Relaxed point defects in BaPtSn2 (Cmcm)

Each is one defect in a periodic cell, named by the atoms that it adds and removes. Nearby atoms may have rearranged, and its site needn't be the most stable one. Unless it was free, the lattice is the bulk crystal's, which may come from another functional.

One interstitial N atom (Ba12NPt12Sn24), relaxed in r2SCAN with the lattice free:
49
Lattice="6.6156 -6.44 -7.7428 6.6156 6.44 7.7428 26.4625 -0.0075 15.4903" pbc="T T T"
Sn 8.823 -4.345 -3.5
Pt 11.017 -3.603 -1.935
Sn 13.227 -4.366 -0.426
N 11.017 -0.046 -0.033
Sn 11.017 -2.177 0.421
Sn 15.41 -2.159 0.369
Ba 8.902 0.607 1.843
Ba 13.133 0.607 1.843
Pt 13.209 -2.824 1.92
Pt 17.633 -2.841 1.886
Ba 4.401 0.678 1.889
Sn 15.444 -2.162 3.442
Sn 19.822 -2.162 3.442
Sn 22.059 -4.378 4.24
Sn 6.595 2.095 4.243
Sn 11.017 2.052 4.26
Pt 24.248 -3.699 5.795
Ba 13.228 -0.756 5.77
Ba 22.037 -0.756 5.77
Ba 17.633 -0.707 5.762
Pt 8.806 2.755 5.783
Pt 13.228 2.755 5.783
Sn 26.471 -4.381 7.313
Sn 11.017 2.065 7.322
Sn 15.423 2.074 7.317
Sn 24.248 -2.165 8.103
Sn 28.654 -2.174 8.108
Sn 13.24 4.281 8.111
Pt 26.459 -2.856 9.642
Pt 30.864 -2.938 9.617
Ba 17.633 0.606 9.663
Ba 22.037 0.656 9.655
Ba 26.459 0.656 9.655
Pt 15.441 3.616 9.662
Sn 28.67 -2.196 11.182
Sn 33.058 -2.196 11.182
Sn 17.633 4.274 11.226
Sn 24.248 2.065 11.942
Sn 19.822 2.062 11.983
Ba 30.864 -0.778 13.536
Pt 22.056 2.724 13.505
Pt 26.44 2.724 13.505
Ba 26.364 -0.707 13.582
Ba 35.364 -0.707 13.582
Sn 24.248 2.077 15.003
Sn 28.641 2.059 15.056
Sn 26.458 4.266 15.851
Pt 28.653 3.584 17.385
Sn 30.864 4.287 18.907

One Ba vacancy (Ba11Pt12Sn24), relaxed in r2SCAN:
47
Lattice="6.6323 6.4636 -7.7159 6.6323 -6.4636 -7.7159 13.2646 0 -30.8634" pbc="T T T"
Ba 22.133 -0.707 -40.509
Pt 22.106 2.787 -40.522
Sn 19.897 -2.111 -38.169
Pt 19.897 3.587 -36.65
Sn 19.897 -2.111 -35.132
Sn 17.685 4.303 -35.136
Sn 17.748 -4.327 -34.388
Sn 19.897 2.094 -34.312
Ba 17.661 -0.707 -32.791
Pt 17.688 2.787 -32.778
Sn 17.693 -4.329 -31.295
Sn 15.414 2.137 -31.197
Sn 15.477 -2.161 -30.449
Ba 15.505 -5.751 -28.934
Ba 17.588 0.699 -28.934
Pt 15.505 3.745 -28.934
Sn 15.477 -2.161 -27.42
Sn 15.414 2.137 -26.672
Ba 13.265 -0.624 -25.27
Pt 15.474 -3.676 -25.062
Pt 13.265 2.864 -25.078
Sn 15.469 2.134 -23.579
Sn 13.265 -4.367 -23.535
Sn 11.09 -2.131 -22.773
Sn 13.265 4.358 -22.738
Pt 13.265 -2.845 -21.219
Ba 13.265 0.683 -21.219
Pt 11.067 3.63 -21.219
Sn 11.09 -2.131 -19.664
Sn 11.061 2.134 -18.858
Pt 11.056 -3.676 -17.375
Ba 8.869 -0.707 -17.36
Ba 11.028 5.757 -17.362
Ba 13.265 -0.624 -17.167
Sn 11.116 2.137 -15.766
Sn 8.807 4.333 -15.057
Sn 11.052 -2.161 -15.017
Pt 8.829 -2.834 -13.503
Ba 8.941 0.699 -13.503
Sn 6.632 -2.106 -11.983
Sn 8.807 4.333 -11.948
Sn 6.632 2.097 -11.186
Sn 8.836 -4.329 -11.142
Pt 6.632 -3.599 -9.644
Sn 6.632 2.094 -8.125
Pt 4.392 -2.719 -5.787
Ba 4.392 0.712 -5.787
